Relaxed structures: P4/mbm Nb3Si2(100) on I4/m Hf5Te4(110)

5 cells of Nb3Si2(100) on 4 of Hf5Te4(110), with [01-1] along [001]; the film is strained by +0.4% and −3.6% in the plane and +1.3% along its normal. The learned potential PET-MAD placed the film on the substrate, for up to three pairs of terminations. DFT then relaxed up to 6 Å on each side of the interface, with the rest of the substrate held and the rest of the film rigid, and the same atoms of each slab alone.

The interface (40 Hf, 60 Nb, 40 Si and 32 Te atoms), relaxed in r2SCAN+rVV10:
172
Lattice="-7.5469 0 0 0 -15.0812 0 0 0 40.32" pbc="T T F"
Te -5.662 -9.242 6.61
Te -1.888 -9.242 6.61
Te -3.775 -1.701 6.61
Te -0.001 -1.701 6.61
Hf -5.664 -14.652 7.029
Hf -1.891 -14.652 7.029
Hf -3.777 -7.111 7.029
Hf -0.004 -7.111 7.029
Te -3.774 -12.519 7.33
Te -0.001 -12.519 7.33
Te -5.661 -4.979 7.33
Te -1.887 -4.979 7.33
Hf -3.774 -9.988 8.713
Hf 0 -9.988 8.713
Hf -5.66 -2.447 8.713
Hf -1.887 -2.447 8.713
Hf -5.664 -7.547 9.222
Hf -1.891 -7.547 9.222
Hf -3.777 -0.007 9.222
Hf -0.004 -0.007 9.222
Hf -5.66 -12.655 9.581
Hf -1.887 -12.655 9.581
Hf -3.773 -5.115 9.581
Hf 0 -5.115 9.581
Te -5.66 -10.077 10.933
Te -1.887 -10.077 10.933
Te -3.773 -2.537 10.933
Te 0 -2.537 10.933
Hf -3.773 -7.977 11.599
Hf 0 -7.977 11.599
Hf -5.66 -0.436 11.599
Hf -1.887 -0.436 11.599
Te -3.774 -13.32 11.709
Te 0 -13.32 11.709
Te -5.66 -5.779 11.709
Te -1.887 -5.779 11.709
Te -3.773 -9.302 14.176
Te 0 -9.302 14.176
Te -5.66 -1.761 14.176
Te -1.887 -1.761 14.176
Hf -3.773 -14.645 14.285
Hf 0 -14.645 14.285
Hf -5.66 -7.104 14.285
Hf -1.887 -7.104 14.285
Te -1.843 -12.534 14.902
Te -3.8 -4.981 14.933
Te -5.653 -12.56 14.973
Te -0.025 -4.983 14.954
Hf -5.753 -10.008 16.271
Hf -1.836 -9.96 16.282
Hf -7.41 -2.383 16.345
Hf -3.851 -2.412 16.33
Hf -5.594 -15.066 16.742
Hf -1.84 -15.078 16.741
Hf -7.492 -7.553 16.67
Hf -3.922 -7.503 16.684
Hf -3.651 -12.641 17.106
Hf -1.963 -5.152 17.145
Hf -5.7 -4.951 17.122
Hf -0.029 -12.62 17.173
Te -3.834 -10.103 18.379
Te -1.836 -2.616 18.383
Te -0.039 -10.056 18.582
Te -5.579 -2.277 18.77
Hf -2.108 -7.96 18.97
Te -5.501 -13.344 19.114
Te -0.04 -5.925 19.138
Hf -0.156 -0.353 19.228
Hf -5.582 -8.072 19.299
Te -4.035 -5.648 19.269
Te -1.844 -13.04 19.43
Hf -3.181 -0.531 19.767
Nb -7.096 -12.099 21
Nb -3.989 -3.142 21.058
Nb -0.748 -9.148 21.176
Nb -2.192 -6.098 21.174
Nb -5.574 -0.105 21.166
Si -4.751 -10.962 21.716
Si -1.669 -1.944 21.676
Si -3.313 -13.931 21.868
Si -6.143 -7.932 21.853
Si -0.016 -4.93 21.869
Nb -0.747 -14.63 22.307
Nb -2.219 -11.598 22.334
Nb -3.608 -8.597 22.251
Nb -5.096 -5.58 22.347
Nb -6.67 -2.55 22.335
Nb -5.218 -13.079 23.327
Nb -6.676 -10.077 23.329
Nb -0.566 -7.061 23.344
Nb -2.095 -4.053 23.253
Nb -3.66 -1.04 23.261
Si -0.188 -12.478 23.554
Si -1.676 -9.475 23.602
Si -3.126 -6.481 23.59
Si -4.665 -3.435 23.579
Si -6.25 -0.42 23.624
Nb -2.436 -13.609 24.431
Nb -3.954 -10.601 24.41
Nb -5.4 -7.578 24.424
Nb -0.937 -1.55 24.384
Nb -6.923 -4.542 24.454
Si -4.681 -14.747 25.297
Si -6.206 -11.727 25.314
Si -0.136 -8.717 25.319
Si -1.643 -5.683 25.308
Si -3.155 -2.679 25.285
Nb -7.239 -14.127 25.624
Nb -1.195 -11.114 25.625
Nb -2.686 -8.096 25.632
Nb -4.187 -5.083 25.623
Nb -5.707 -2.07 25.625
Nb -4.21 -12.627 26.679
Nb -5.719 -9.611 26.679
Nb -7.229 -6.595 26.679
Nb -1.191 -3.578 26.679
Nb -2.701 -0.562 26.679
Si -1.658 -13.229 26.985
Si -3.168 -10.213 26.985
Si -4.677 -7.196 26.985
Si -6.186 -4.18 26.985
Si -0.149 -1.164 26.985
Nb -6.941 -12.11 27.846
Nb -0.904 -9.094 27.846
Nb -2.413 -6.077 27.846
Nb -3.922 -3.061 27.846
Nb -5.432 -0.045 27.846
Si -3.169 -14.006 28.709
Si -4.679 -10.99 28.709
Si -6.188 -7.973 28.709
Si -0.151 -4.957 28.709
Si -1.66 -1.941 28.709
Nb -0.607 -14.6 28.993
Nb -2.116 -11.584 28.993
Nb -3.625 -8.568 28.993
Nb -5.135 -5.552 28.993
Nb -6.644 -2.535 28.993
Nb -5.165 -13.112 30.033
Nb -6.674 -10.096 30.033
Nb -0.637 -7.08 30.033
Nb -2.146 -4.063 30.033
Nb -3.656 -1.047 30.033
Si -0.141 -12.484 30.388
Si -1.65 -9.468 30.388
Si -3.159 -6.452 30.388
Si -4.669 -3.436 30.388
Si -6.178 -0.419 30.388
Nb -2.414 -13.622 31.224
Nb -3.924 -10.606 31.224
Nb -5.433 -7.59 31.224
Nb -6.943 -4.574 31.224
Nb -0.905 -1.557 31.224
Si -4.702 -14.766 32.186
Si -6.211 -11.75 32.186
Si -0.173 -8.733 32.186
Si -1.683 -5.717 32.186
Si -3.192 -2.701 32.186
Nb -7.255 -14.155 32.337
Nb -1.218 -11.139 32.337
Nb -2.727 -8.123 32.337
Nb -4.236 -5.107 32.337
Nb -5.746 -2.091 32.337
Nb -4.03 -12.544 33.238
Nb -5.539 -9.528 33.238
Nb -7.048 -6.512 33.238
Nb -1.011 -3.496 33.238
Nb -2.52 -0.479 33.238
Si -1.628 -13.229 33.825
Si -3.137 -10.213 33.825
Si -4.647 -7.197 33.825
Si -6.156 -4.181 33.825
Si -0.119 -1.165 33.825

The strained slab of P4/mbm Nb3Si2(100) alone (60 Nb and 40 Si atoms), relaxed in r2SCAN+rVV10:
100
Lattice="-7.5469 0 0 0 -15.0812 0 0 0 25.6" pbc="T T F"
Nb -6.993 -12.12 6.473
Nb -0.955 -9.104 6.473
Nb -2.465 -6.088 6.473
Nb -3.974 -3.071 6.473
Nb -5.484 -0.055 6.473
Si -3.164 -13.993 6.928
Si -4.673 -10.977 6.928
Si -6.182 -7.961 6.928
Si -0.145 -4.944 6.928
Si -1.654 -1.928 6.928
Nb -0.667 -14.629 7.636
Nb -2.177 -11.613 7.636
Nb -3.686 -8.597 7.636
Nb -5.195 -5.58 7.636
Nb -6.705 -2.564 7.636
Nb -5.199 -13.12 8.435
Nb -6.708 -10.103 8.435
Nb -0.671 -7.087 8.435
Nb -2.18 -4.071 8.435
Nb -3.69 -1.054 8.435
Si -0.182 -12.502 8.878
Si -1.692 -9.486 8.878
Si -3.201 -6.469 8.878
Si -4.71 -3.453 8.878
Si -6.22 -0.437 8.878
Nb -2.426 -13.624 9.645
Nb -3.935 -10.608 9.645
Nb -5.445 -7.591 9.645
Nb -6.954 -4.575 9.645
Nb -0.916 -1.559 9.645
Si -4.66 -14.74 10.524
Si -6.169 -11.724 10.524
Si -0.132 -8.708 10.524
Si -1.641 -5.691 10.524
Si -3.15 -2.675 10.524
Nb -7.207 -14.126 10.882
Nb -1.169 -11.11 10.882
Nb -2.679 -8.094 10.882
Nb -4.188 -5.077 10.882
Nb -5.697 -2.061 10.882
Nb -4.201 -12.629 11.911
Nb -5.711 -9.612 11.911
Nb -7.22 -6.596 11.911
Nb -1.183 -3.58 11.911
Nb -2.692 -0.564 11.911
Si -1.65 -13.23 12.218
Si -3.159 -10.214 12.218
Si -4.668 -7.198 12.218
Si -6.178 -4.181 12.218
Si -0.14 -1.165 12.218
Nb -6.932 -12.111 13.078
Nb -0.895 -9.095 13.078
Nb -2.404 -6.079 13.078
Nb -3.914 -3.062 13.078
Nb -5.423 -0.046 13.078
Si -3.161 -14.007 13.942
Si -4.67 -10.991 13.942
Si -6.179 -7.975 13.942
Si -0.142 -4.958 13.942
Si -1.651 -1.942 13.942
Nb -0.598 -14.602 14.226
Nb -2.107 -11.586 14.226
Nb -3.616 -8.569 14.226
Nb -5.126 -5.553 14.226
Nb -6.635 -2.537 14.226
Nb -5.156 -13.113 15.266
Nb -6.666 -10.097 15.266
Nb -0.628 -7.081 15.266
Nb -2.138 -4.065 15.266
Nb -3.647 -1.048 15.266
Si -0.132 -12.486 15.621
Si -1.641 -9.47 15.621
Si -3.151 -6.453 15.621
Si -4.66 -3.437 15.621
Si -6.169 -0.421 15.621
Nb -2.406 -13.624 16.457
Nb -3.915 -10.608 16.457
Nb -5.424 -7.591 16.457
Nb -6.934 -4.575 16.457
Nb -0.896 -1.559 16.457
Si -4.693 -14.767 17.419
Si -6.202 -11.751 17.419
Si -0.165 -8.735 17.419
Si -1.674 -5.719 17.419
Si -3.183 -2.702 17.419
Nb -7.246 -14.157 17.57
Nb -1.209 -11.141 17.57
Nb -2.718 -8.124 17.57
Nb -4.228 -5.108 17.57
Nb -5.737 -2.092 17.57
Nb -4.021 -12.546 18.471
Nb -5.53 -9.53 18.471
Nb -7.04 -6.513 18.471
Nb -1.002 -3.497 18.471
Nb -2.511 -0.481 18.471
Si -1.619 -13.231 19.057
Si -3.129 -10.215 19.057
Si -4.638 -7.198 19.057
Si -6.147 -4.182 19.057
Si -0.11 -1.166 19.057

The interface (40 Hf, 60 Nb, 40 Si and 32 Te atoms), relaxed in r2SCAN+rVV10:
172
Lattice="-7.5469 0 0 0 -15.0812 0 0 0 40.32" pbc="T T F"
Te -5.662 -9.242 6.769
Te -1.888 -9.242 6.769
Te -3.775 -1.701 6.769
Te -0.001 -1.701 6.769
Hf -5.664 -14.652 7.188
Hf -1.891 -14.652 7.188
Hf -3.777 -7.111 7.188
Hf -0.004 -7.111 7.188
Te -3.774 -12.519 7.488
Te -0.001 -12.519 7.488
Te -5.661 -4.979 7.488
Te -1.887 -4.979 7.488
Hf -3.774 -9.988 8.872
Hf 0 -9.988 8.872
Hf -5.66 -2.447 8.872
Hf -1.887 -2.447 8.872
Hf -5.664 -7.547 9.38
Hf -1.891 -7.547 9.38
Hf -3.777 -0.007 9.38
Hf -0.004 -0.007 9.38
Hf -5.66 -12.655 9.739
Hf -1.887 -12.655 9.739
Hf -3.773 -5.115 9.739
Hf 0 -5.115 9.739
Te -5.66 -10.077 11.092
Te -1.887 -10.077 11.092
Te -3.773 -2.537 11.092
Te 0 -2.537 11.092
Hf -3.773 -7.977 11.758
Hf 0 -7.977 11.758
Hf -5.66 -0.436 11.758
Hf -1.887 -0.436 11.758
Te -3.774 -13.32 11.867
Te 0 -13.32 11.867
Te -5.66 -5.779 11.867
Te -1.887 -5.779 11.867
Te -3.773 -9.302 14.334
Te 0 -9.302 14.334
Te -5.66 -1.761 14.334
Te -1.887 -1.761 14.334
Hf -3.773 -14.645 14.443
Hf 0 -14.645 14.443
Hf -5.66 -7.104 14.443
Hf -1.887 -7.104 14.443
Te -5.639 -12.533 15.011
Te -3.794 -4.982 14.997
Te -7.507 -5.005 15.098
Te -1.927 -12.528 15.164
Hf -7.518 -2.437 16.434
Hf -5.532 -9.986 16.473
Hf -1.921 -9.921 16.478
Hf -3.862 -2.422 16.461
Hf -1.847 -0.012 16.835
Hf -5.736 -15.053 16.859
Hf -7.394 -7.525 16.864
Hf -3.797 -7.538 16.889
Hf -7.447 -12.586 17.229
Hf -1.949 -5.107 17.157
Hf -3.924 -12.577 17.338
Hf -5.548 -5.034 17.29
Te -7.424 -10.058 18.542
Te -1.935 -2.627 18.573
Te -5.743 -2.394 18.733
Te -3.737 -10.034 18.875
Hf -3.656 -0.358 19.112
Te -1.85 -13.219 19.176
Te -0.013 -5.603 19.186
Hf -1.665 -8.012 19.297
Te -3.629 -5.859 19.42
Te -5.837 -13.426 19.543
Hf -0.336 -0.568 19.684
Hf -5.661 -7.979 19.894
Nb -3.787 -12.705 21.432
Si -7.453 -9.135 21.532
Nb -6.879 -3.572 21.491
Nb -5.327 -0.636 21.487
Nb -2.521 -9.644 21.552
Nb -0.808 -6.6 21.644
Si -4.194 -3.013 21.627
Si -2.621 -0.201 21.582
Si -1.197 -11.996 21.651
Si -5.758 -5.978 21.73
Nb -6.558 -13.221 22.417
Nb -5.118 -10.189 22.433
Nb -3.517 -7.167 22.393
Nb -1.999 -4.117 22.51
Nb -0.431 -1.214 22.543
Si -4.24 -14.344 23.338
Si -2.79 -11.354 23.384
Si -1.275 -8.331 23.408
Si -7.271 -5.259 23.436
Si -5.721 -2.313 23.403
Nb -1.697 -13.737 23.676
Nb -0.213 -10.71 23.731
Nb -6.257 -7.717 23.727
Nb -4.707 -4.695 23.752
Nb -3.201 -1.677 23.751
Nb -4.723 -12.248 24.776
Nb -3.219 -9.236 24.783
Nb -1.7 -6.205 24.787
Nb -0.177 -3.18 24.801
Nb -6.191 -0.181 24.776
Si -7.253 -12.862 25.015
Si -5.748 -9.845 25.034
Si -4.23 -6.842 25.018
Si -2.719 -3.805 25.056
Si -1.2 -0.767 25.057
Nb -3.478 -14.722 25.902
Nb -1.977 -11.726 25.907
Nb -0.469 -8.709 25.916
Nb -6.495 -5.704 25.919
Nb -4.985 -2.666 25.935
Si -5.751 -13.61 26.781
Si -4.242 -10.594 26.781
Si -2.733 -7.577 26.781
Si -1.223 -4.561 26.781
Si -7.261 -1.545 26.781
Nb -0.756 -14.21 27.087
Nb -6.794 -11.194 27.087
Nb -5.284 -8.178 27.087
Nb -3.775 -5.162 27.087
Nb -2.265 -2.146 27.087
Nb -3.774 -12.704 28.154
Nb -2.265 -9.687 28.154
Nb -0.755 -6.671 28.154
Nb -6.793 -3.655 28.154
Nb -5.283 -0.639 28.154
Si -1.222 -12.102 28.461
Si -7.26 -9.086 28.461
Si -5.751 -6.069 28.461
Si -4.241 -3.053 28.461
Si -2.732 -0.037 28.461
Nb -6.505 -13.227 29.305
Nb -4.996 -10.211 29.305
Nb -3.486 -7.195 29.305
Nb -1.977 -4.179 29.305
Nb -0.468 -1.163 29.305
Si -4.23 -14.364 30.181
Si -2.72 -11.348 30.181
Si -1.211 -8.332 30.181
Si -7.248 -5.316 30.181
Si -5.739 -2.299 30.181
Nb -1.687 -13.751 30.45
Nb -0.177 -10.735 30.45
Nb -6.215 -7.719 30.45
Nb -4.705 -4.703 30.45
Nb -3.196 -1.686 30.45
Nb -4.758 -12.218 31.463
Nb -3.248 -9.201 31.463
Nb -1.739 -6.185 31.463
Nb -0.229 -3.169 31.463
Nb -6.267 -0.153 31.463
Si -7.281 -12.841 31.822
Si -5.771 -9.825 31.822
Si -4.262 -6.809 31.822
Si -2.753 -3.793 31.822
Si -1.243 -0.776 31.822
Nb -3.508 -14.727 32.71
Nb -1.999 -11.711 32.71
Nb -0.489 -8.694 32.71
Nb -6.527 -5.678 32.71
Nb -5.017 -2.662 32.71
Nb -0.872 -14.159 33.649
Si -5.79 -13.59 33.59
Nb -6.909 -11.143 33.649
Si -4.281 -10.573 33.59
Nb -5.4 -8.127 33.649
Si -2.771 -7.557 33.59
Nb -3.891 -5.111 33.649
Si -1.262 -4.541 33.59
Nb -2.381 -2.094 33.649
Si -7.299 -1.525 33.59

The strained slab of P4/mbm Nb3Si2(100) alone (60 Nb and 40 Si atoms), relaxed in r2SCAN+rVV10:
100
Lattice="-7.5469 0 0 0 -15.0812 0 0 0 25.6" pbc="T T F"
Nb -3.893 -12.624 6.752
Si -1.219 -12.08 6.766
Nb -2.383 -9.608 6.752
Si -7.257 -9.064 6.766
Nb -0.874 -6.591 6.752
Si -5.748 -6.048 6.766
Nb -6.911 -3.575 6.752
Si -4.237 -3.031 6.766
Nb -5.402 -0.559 6.751
Si -2.729 -0.016 6.766
Nb -6.498 -13.206 7.674
Nb -4.989 -10.19 7.674
Nb -3.479 -7.174 7.674
Nb -1.97 -4.158 7.674
Nb -0.461 -1.141 7.674
Si -4.223 -14.35 8.554
Si -2.714 -11.334 8.554
Si -1.204 -8.318 8.554
Si -7.242 -5.301 8.554
Si -5.732 -2.285 8.554
Nb -1.69 -13.73 8.919
Nb -0.181 -10.714 8.919
Nb -6.218 -7.698 8.919
Nb -4.709 -4.681 8.918
Nb -3.199 -1.665 8.919
Nb -4.672 -12.241 9.958
Nb -3.163 -9.224 9.958
Nb -1.653 -6.208 9.958
Nb -0.144 -3.192 9.958
Nb -6.181 -0.176 9.958
Si -7.22 -12.853 10.217
Si -5.711 -9.837 10.217
Si -4.201 -6.82 10.217
Si -2.692 -3.804 10.217
Si -1.183 -0.788 10.217
Nb -3.459 -14.736 11.094
Nb -1.95 -11.72 11.094
Nb -0.441 -8.704 11.094
Nb -6.478 -5.688 11.094
Nb -4.969 -2.671 11.094
Si -5.722 -13.605 11.961
Si -4.213 -10.588 11.961
Si -2.704 -7.572 11.961
Si -1.194 -4.556 11.961
Si -7.232 -1.54 11.961
Nb -0.727 -14.205 12.267
Nb -6.765 -11.189 12.267
Nb -5.255 -8.173 12.267
Nb -3.746 -5.157 12.267
Nb -2.236 -2.14 12.267
Nb -3.745 -12.698 13.334
Nb -2.236 -9.682 13.334
Nb -0.726 -6.666 13.334
Nb -6.764 -3.65 13.334
Nb -5.255 -0.634 13.334
Si -1.194 -12.097 13.641
Si -7.231 -9.081 13.641
Si -5.722 -6.064 13.641
Si -4.212 -3.048 13.641
Si -2.703 -0.032 13.641
Nb -6.476 -13.222 14.485
Nb -4.967 -10.206 14.485
Nb -3.458 -7.19 14.485
Nb -1.948 -4.174 14.485
Nb -0.439 -1.157 14.485
Si -4.201 -14.359 15.361
Si -2.692 -11.343 15.361
Si -1.182 -8.327 15.361
Si -7.22 -5.311 15.361
Si -5.71 -2.294 15.361
Nb -1.658 -13.746 15.629
Nb -0.148 -10.73 15.629
Nb -6.186 -7.714 15.629
Nb -4.676 -4.697 15.629
Nb -3.167 -1.681 15.629
Nb -4.729 -12.213 16.643
Nb -3.219 -9.196 16.643
Nb -1.71 -6.18 16.643
Nb -0.201 -3.164 16.643
Nb -6.238 -0.148 16.643
Si -7.252 -12.836 17.002
Si -5.742 -9.82 17.002
Si -4.233 -6.804 17.002
Si -2.724 -3.788 17.002
Si -1.214 -0.771 17.002
Nb -3.479 -14.722 17.89
Nb -1.97 -11.706 17.89
Nb -0.46 -8.689 17.89
Nb -6.498 -5.673 17.89
Nb -4.989 -2.657 17.89
Nb -0.843 -14.154 18.829
Si -5.761 -13.585 18.77
Nb -6.88 -11.138 18.829
Si -4.252 -10.568 18.77
Nb -5.371 -8.122 18.829
Si -2.742 -7.552 18.77
Nb -3.862 -5.106 18.829
Si -1.233 -4.536 18.77
Nb -2.352 -2.089 18.829
Si -7.271 -1.52 18.77

The interface (40 Hf, 60 Nb, 40 Si and 32 Te atoms), relaxed in r2SCAN+rVV10:
172
Lattice="-7.5469 0 0 0 -15.0812 0 0 0 40.32" pbc="T T F"
Te -5.662 -9.242 6.627
Te -1.888 -9.242 6.627
Te -3.775 -1.701 6.627
Te -0.001 -1.701 6.627
Hf -5.664 -14.652 7.045
Hf -1.891 -14.652 7.045
Hf -3.777 -7.111 7.045
Hf -0.004 -7.111 7.045
Te -3.774 -12.519 7.346
Te -0.001 -12.519 7.346
Te -5.661 -4.979 7.346
Te -1.887 -4.979 7.346
Hf -3.774 -9.988 8.729
Hf 0 -9.988 8.729
Hf -5.66 -2.447 8.729
Hf -1.887 -2.447 8.729
Hf -5.664 -7.547 9.238
Hf -1.891 -7.547 9.238
Hf -3.777 -0.007 9.238
Hf -0.004 -0.007 9.238
Hf -5.66 -12.655 9.597
Hf -1.887 -12.655 9.597
Hf -3.773 -5.115 9.597
Hf 0 -5.115 9.597
Te -5.66 -10.077 10.949
Te -1.887 -10.077 10.949
Te -3.773 -2.537 10.949
Te 0 -2.537 10.949
Hf -3.773 -7.977 11.616
Hf 0 -7.977 11.616
Hf -5.66 -0.436 11.616
Hf -1.887 -0.436 11.616
Te -3.774 -13.32 11.725
Te 0 -13.32 11.725
Te -5.66 -5.779 11.725
Te -1.887 -5.779 11.725
Te -3.773 -9.302 14.192
Te 0 -9.302 14.192
Te -5.66 -1.761 14.192
Te -1.887 -1.761 14.192
Hf -3.773 -14.645 14.301
Hf 0 -14.645 14.301
Hf -5.66 -7.104 14.301
Hf -1.887 -7.104 14.301
Te -7.534 -4.97 14.843
Te -5.671 -12.543 14.906
Te -3.801 -4.997 14.9
Te -1.865 -12.536 15.033
Hf -3.786 -2.432 16.248
Hf -5.801 -9.976 16.331
Hf -7.51 -2.407 16.318
Hf -1.772 -9.937 16.391
Hf -7.535 -7.508 16.729
Hf -3.844 -7.502 16.715
Hf -1.89 -0.026 16.717
Hf -5.627 -0.008 16.763
Hf -1.852 -5.045 16.991
Hf -5.725 -5.025 17.084
Hf -7.422 -12.579 17.191
Hf -3.874 -12.645 17.15
Te -3.867 -10.037 18.371
Te -1.949 -2.554 18.446
Te -5.519 -2.497 18.55
Te -0.037 -9.918 18.821
Te -1.882 -13.281 19.009
Te -3.726 -5.555 19.072
Hf -2.144 -7.917 19.241
Te -0.112 -5.776 19.201
Hf -0.105 -0.565 19.262
Te -5.576 -13.555 19.431
Hf -5.533 -7.822 19.38
Hf -3.498 -0.6 20.044
Si -3.907 -8.805 21.237
Si -7.099 -2.523 21.243
Si -2.613 -11.654 21.315
Si -5.604 -5.746 21.321
Si -1.231 -14.748 21.392
Nb -0.184 -12.422 21.502
Nb -1.45 -9.416 21.719
Nb -3.113 -6.365 21.739
Nb -4.65 -3.3 21.672
Nb -6.148 -0.157 21.825
Nb -5.963 -7.822 22.739
Nb -7.51 -4.713 22.707
Nb -3.076 -13.765 22.779
Si -6.943 -10.288 22.85
Si -0.953 -7.171 22.832
Nb -1.51 -1.758 22.77
Si -4.036 -1.122 22.823
Nb -4.399 -10.762 22.859
Si -2.527 -4.146 22.854
Si -5.615 -13.065 22.957
Nb -3.263 -8.311 23.826
Nb -4.79 -5.295 23.824
Nb -6.309 -2.265 23.816
Nb -0.32 -14.308 23.851
Nb -1.758 -11.308 23.858
Si -4.066 -12.453 24.745
Si -5.566 -9.428 24.714
Si -7.072 -6.415 24.658
Si -1.047 -3.42 24.683
Si -2.581 -0.394 24.691
Nb -5.114 -14.855 25.004
Nb -0.547 -8.828 24.996
Nb -2.064 -5.823 24.995
Nb -3.589 -2.796 24.984
Nb -6.609 -11.829 25.06
Nb -2.08 -13.359 26.087
Nb -3.601 -10.334 26.105
Nb -5.091 -7.311 26.087
Nb -6.607 -4.306 26.08
Nb -0.583 -1.293 26.08
Si -7.078 -13.967 26.382
Si -1.051 -10.928 26.386
Si -2.537 -7.926 26.372
Si -4.046 -4.908 26.365
Si -5.566 -1.894 26.365
Nb -4.815 -12.824 27.235
Nb -6.324 -9.808 27.235
Nb -0.287 -6.792 27.235
Nb -1.796 -3.775 27.235
Nb -3.305 -0.759 27.235
Si -1.043 -14.72 28.098
Si -2.552 -11.704 28.098
Si -4.062 -8.688 28.098
Si -5.571 -5.671 28.098
Si -7.08 -2.655 28.098
Nb 0.001 -12.304 28.403
Nb -1.509 -9.288 28.403
Nb -3.018 -6.271 28.403
Nb -4.528 -3.255 28.403
Nb -6.037 -0.239 28.403
Nb -3.048 -13.831 29.411
Nb -4.558 -10.815 29.411
Nb -6.067 -7.799 29.411
Nb -0.03 -4.782 29.411
Nb -1.539 -1.766 29.411
Si -5.586 -13.212 29.776
Si -7.096 -10.196 29.776
Si -1.058 -7.18 29.776
Si -2.567 -4.164 29.776
Si -4.077 -1.147 29.776
Nb -0.263 -14.325 30.646
Nb -1.772 -11.308 30.646
Nb -3.282 -8.292 30.646
Nb -4.791 -5.276 30.646
Nb -6.301 -2.26 30.646
Si -4.024 -12.433 31.391
Si -5.533 -9.417 31.391
Si -7.043 -6.4 31.391
Si -1.005 -3.384 31.391
Si -2.515 -0.368 31.391
Nb -5.062 -14.838 31.872
Nb -6.572 -11.822 31.872
Nb -0.534 -8.805 31.872
Nb -2.043 -5.789 31.872
Nb -3.553 -2.773 31.872
Nb -2.037 -13.325 32.67
Nb -3.546 -10.309 32.67
Nb -5.056 -7.293 32.67
Nb -6.565 -4.276 32.67
Nb -0.528 -1.26 32.67
Si -7.11 -13.972 33.351
Si -1.073 -10.955 33.351
Si -2.582 -7.939 33.351
Si -4.092 -4.923 33.351
Si -5.601 -1.907 33.351
Nb -4.775 -12.798 33.769
Nb -6.284 -9.782 33.769
Nb -0.247 -6.765 33.769
Nb -1.756 -3.749 33.769
Nb -3.266 -0.733 33.769

The strained slab of P4/mbm Nb3Si2(100) alone (60 Nb and 40 Si atoms), relaxed in r2SCAN+rVV10:
100
Lattice="-7.5469 0 0 0 -15.0812 0 0 0 25.6" pbc="T T F"
Si -1.085 -14.691 6.529
Si -2.595 -11.675 6.529
Si -4.104 -8.658 6.529
Si -5.613 -5.642 6.529
Si -7.123 -2.626 6.529
Nb -0.208 -12.367 7.118
Nb -1.717 -9.35 7.118
Nb -3.227 -6.334 7.118
Nb -4.736 -3.318 7.118
Nb -6.245 -0.302 7.118
Nb -3.033 -13.778 8.02
Nb -4.543 -10.761 8.02
Nb -6.052 -7.745 8.02
Nb -0.015 -4.729 8.02
Nb -1.524 -1.713 8.02
Si -5.568 -13.162 8.138
Si -7.077 -10.146 8.138
Si -1.04 -7.13 8.138
Si -2.549 -4.113 8.138
Si -4.058 -1.097 8.138
Nb -0.321 -14.313 9.132
Nb -1.831 -11.296 9.132
Nb -3.34 -8.28 9.132
Nb -4.849 -5.264 9.132
Nb -6.359 -2.248 9.132
Si -4.11 -12.433 9.961
Si -5.619 -9.417 9.961
Si -7.129 -6.401 9.961
Si -1.091 -3.384 9.961
Si -2.601 -0.368 9.961
Nb -5.12 -14.826 10.314
Nb -6.63 -11.81 10.314
Nb -0.592 -8.793 10.314
Nb -2.102 -5.777 10.314
Nb -3.611 -2.761 10.314
Nb -2.13 -13.331 11.37
Nb -3.639 -10.315 11.37
Nb -5.149 -7.299 11.37
Nb -6.658 -4.283 11.37
Nb -0.621 -1.266 11.37
Si -7.114 -13.933 11.661
Si -1.077 -10.917 11.661
Si -2.586 -7.901 11.661
Si -4.095 -4.885 11.661
Si -5.605 -1.868 11.661
Nb -4.854 -12.802 12.519
Nb -6.364 -9.785 12.519
Nb -0.326 -6.769 12.519
Nb -1.835 -3.753 12.519
Nb -3.345 -0.736 12.519
Si -1.082 -14.697 13.382
Si -2.592 -11.681 13.382
Si -4.101 -8.665 13.382
Si -5.611 -5.649 13.382
Si -7.12 -2.632 13.382
Nb -0.039 -12.281 13.687
Nb -1.548 -9.265 13.687
Nb -3.058 -6.249 13.687
Nb -4.567 -3.232 13.687
Nb -6.077 -0.216 13.687
Nb -3.088 -13.809 14.695
Nb -4.597 -10.792 14.695
Nb -6.107 -7.776 14.695
Nb -0.069 -4.76 14.695
Nb -1.578 -1.744 14.695
Si -5.626 -13.19 15.06
Si -7.135 -10.174 15.06
Si -1.098 -7.157 15.06
Si -2.607 -4.141 15.06
Si -4.116 -1.125 15.06
Nb -0.302 -14.302 15.931
Nb -1.812 -11.286 15.931
Nb -3.321 -8.269 15.931
Nb -4.831 -5.253 15.931
Nb -6.34 -2.237 15.931
Si -4.064 -12.41 16.675
Si -5.573 -9.394 16.675
Si -7.082 -6.378 16.675
Si -1.045 -3.362 16.675
Si -2.554 -0.345 16.675
Nb -5.102 -14.815 17.156
Nb -6.611 -11.799 17.156
Nb -0.574 -8.783 17.156
Nb -2.083 -5.766 17.156
Nb -3.592 -2.75 17.156
Nb -2.076 -13.302 17.954
Nb -3.586 -10.286 17.954
Nb -5.095 -7.27 17.954
Nb -6.605 -4.254 17.954
Nb -0.567 -1.238 17.954
Si -7.15 -13.949 18.635
Si -1.112 -10.933 18.635
Si -2.622 -7.917 18.635
Si -4.131 -4.9 18.635
Si -5.641 -1.884 18.635
Nb -4.814 -12.775 19.053
Nb -6.324 -9.759 19.053
Nb -0.286 -6.743 19.053
Nb -1.796 -3.727 19.053
Nb -3.305 -0.71 19.053
